Relaxed structures: Si0.09375Ge0.78125Sn0.125/Si0.15625Ge0.84375 on Si0.34375Ge0.65625(001)

Each layer is strained to the substrate's lattice, and an alloy is one quasirandom cell.

Bulk Si0.09375Ge0.78125Sn0.125, strained in its (001) plane (25 Ge, 3 Si and 4 Sn atoms), relaxed in r2SCAN+rVV10:
32
Lattice="7.8842 0 0 0 7.8842 0 0 0 11.7374" pbc="T T T"
Ge 0.029 3.962 0.743
Ge 7.869 7.868 0.742
Ge 3.908 4.029 0.848
Ge 3.953 7.806 0.842
Si 1.936 3.994 2.227
Ge 5.944 3.967 2.209
Ge 1.954 7.831 2.203
Ge 5.93 7.853 2.186
Ge 6.001 1.936 3.57
Ge 1.886 1.982 3.562
Si 1.972 5.904 3.641
Ge 5.914 5.942 3.653
Si 7.88 1.86 5.002
Ge 0.026 6.009 5
Sn 3.95 1.965 5.121
Ge 3.925 5.933 5.097
Ge 0.009 0.001 6.529
Sn 7.819 3.922 6.45
Ge 4.029 4.045 6.612
Ge 3.928 7.798 6.677
Ge 5.949 7.854 8.049
Ge 5.891 3.986 8.128
Ge 1.928 7.841 8.069
Sn 2.012 3.967 8.152
Ge 5.979 1.965 9.475
Ge 1.886 1.853 9.56
Ge 5.923 5.933 9.585
Ge 1.963 6.013 9.67
Ge 7.864 1.959 11.033
Ge 7.869 5.928 11.044
Sn 3.949 1.954 11.054
Ge 3.957 5.943 11.067

Bulk Si0.15625Ge0.84375, strained in its (001) plane (27 Ge and 5 Si atoms), relaxed in r2SCAN+rVV10:
32
Lattice="7.8842 0 0 0 7.8842 0 0 0 11.2805" pbc="T T T"
Ge 3.946 0.004 0.71
Si 7.879 0.009 0.718
Ge 3.947 3.938 0.71
Ge 7.879 3.934 0.718
Ge 1.943 0.005 2.104
Ge 5.94 0.032 2.127
Ge 1.97 3.937 2.127
Ge 5.913 3.911 2.151
Ge 1.957 5.918 3.53
Ge 5.926 5.918 3.53
Ge 1.987 1.966 3.554
Si 5.9 1.967 3.553
Si 3.969 1.967 4.907
Ge 3.942 5.918 4.928
Ge 7.858 1.971 4.957
Ge 7.883 5.913 4.982
Ge 3.947 0.031 6.317
Si 7.88 0.005 6.339
Ge 3.947 3.911 6.317
Si 7.881 3.937 6.339
Ge 1.947 0.008 7.721
Ge 5.938 0.004 7.727
Ge 1.944 3.934 7.727
Ge 5.942 3.938 7.733
Ge 1.957 1.967 9.159
Ge 5.927 1.967 9.159
Ge 1.961 5.918 9.154
Ge 5.923 5.917 9.154
Ge 0 1.943 10.599
Ge 3.942 1.97 10.562
Ge 3.946 5.914 10.568
Ge 7.88 5.941 10.606

A superlattice of the two layers (77 Ge, 14 Si and 5 Sn atoms), relaxed in r2SCAN:
96
Lattice="7.8842 0 0 0 7.8842 0 0 0 34.5269" pbc="T T T"
Ge 3.933 0.034 0.705
Ge 0.019 7.859 0.743
Ge 3.917 3.9 0.792
Ge 0.034 3.964 0.794
Ge 5.902 7.869 2.114
Ge 5.927 3.942 2.207
Si 1.966 3.963 2.222
Ge 1.993 7.855 2.179
Ge 6.002 1.914 3.563
Ge 1.887 1.975 3.577
Si 2.011 5.905 3.599
Ge 5.878 5.953 3.601
Ge 0.025 6.013 4.932
Si 7.876 1.853 5.005
Sn 3.956 1.961 5.125
Ge 3.926 5.937 5.096
Sn 7.819 3.939 6.429
Ge 0.009 7.868 6.513
Ge 4.031 4.046 6.609
Ge 3.928 7.796 6.678
Ge 5.95 7.849 8.044
Ge 5.894 3.992 8.125
Ge 1.926 7.835 8.066
Sn 2.011 3.969 8.155
Ge 5.975 1.963 9.474
Ge 1.888 1.846 9.565
Ge 5.915 5.937 9.59
Ge 1.967 6.018 9.681
Ge 7.859 1.956 11.033
Ge 7.862 5.935 11.042
Sn 3.95 1.94 11.079
Ge 3.958 5.958 11.094
Ge 0.026 3.967 12.465
Ge 7.854 7.868 12.489
Ge 3.903 4.032 12.597
Ge 3.961 7.805 12.651
Ge 5.954 3.974 13.939
Si 1.917 4.002 13.959
Ge 1.916 7.827 13.973
Ge 5.959 7.853 14.004
Ge 1.847 2.003 15.296
Ge 6.03 1.985 15.345
Si 1.928 5.886 15.406
Ge 5.945 5.899 15.444
Si 0.01 1.958 16.819
Sn 3.926 1.985 16.809
Ge 3.905 5.902 16.806
Ge 0.03 5.928 16.877
Si 0.006 0.043 18.222
Ge 0.003 3.897 18.247
Ge 3.934 4.03 18.346
Ge 3.93 7.8 18.319
Ge 1.917 -0.001 19.682
Ge 5.96 0.022 19.679
Ge 1.943 3.947 19.721
Ge 5.935 3.928 19.724
Ge 1.988 1.965 21.134
Si 5.898 1.965 21.112
Ge 1.919 5.923 21.129
Ge 5.961 5.926 21.118
Si 3.973 1.967 22.487
Ge 7.853 1.97 22.537
Ge 3.943 5.922 22.49
Ge 7.879 5.918 22.61
Ge 3.949 0.03 23.901
Si 7.879 0.017 23.944
Ge 3.949 3.917 23.899
Si 7.879 3.929 23.942
Ge 1.951 0.013 25.32
Ge 5.935 0.007 25.328
Ge 1.947 3.932 25.328
Ge 5.939 3.937 25.335
Ge 1.961 1.966 26.77
Ge 5.925 1.966 26.767
Ge 1.962 5.921 26.761
Ge 5.925 5.92 26.759
Ge 7.883 1.939 28.217
Ge 3.946 1.967 28.173
Ge 3.951 5.916 28.18
Ge 7.879 5.944 28.224
Ge 3.953 0.007 29.613
Si 7.876 0.009 29.636
Ge 3.952 3.934 29.601
Ge 7.878 3.932 29.619
Ge 1.954 0.007 31.014
Ge 1.98 3.932 31.019
Ge 5.933 0.035 31.059
Ge 5.909 3.905 31.057
Ge 1.981 5.906 32.429
Ge 1.993 1.974 32.464
Si 5.898 1.978 32.492
Ge 5.911 5.903 32.451
Si 3.957 1.984 33.85
Ge 0.014 5.899 33.849
Ge 7.875 1.982 33.879
Ge 3.936 5.894 33.879
